Relaxed crystal structures

SiOSe (P21/c), relaxed in r2SCAN+rVV10:
{"group": "P2_1/c", "cell": {"a": 6.166, "b": 4.797, "c": 9.565, "beta": 116.21}, "sites": [["Si", "4e", -0.0005, -0.0147, 0.1486], ["O", "4e", 0.0902, 0.2258, 0.2815], ["Se", "4e", 0.2982, 0.8679, 0.0819]]}

Si2N2ICl (P21), relaxed in r2SCAN+rVV10:
{"group": "P2_1", "cell": {"a": 5.518, "b": 4.885, "c": 9.081, "beta": 95.51}, "sites": [["Si", "2a", 0.4152, 0.2815, 0.0743], ["Si", "2a", 0.1089, 0.7813, 0.0711], ["N", "2a", 0.3771, 0.6254, 0.0313], ["N", "2a", 0.1331, 0.126, 0.0332], ["I", "2a", 0.5588, 0.2195, 0.3336], ["Cl", "2a", 0.0576, 0.7189, 0.2873]]}
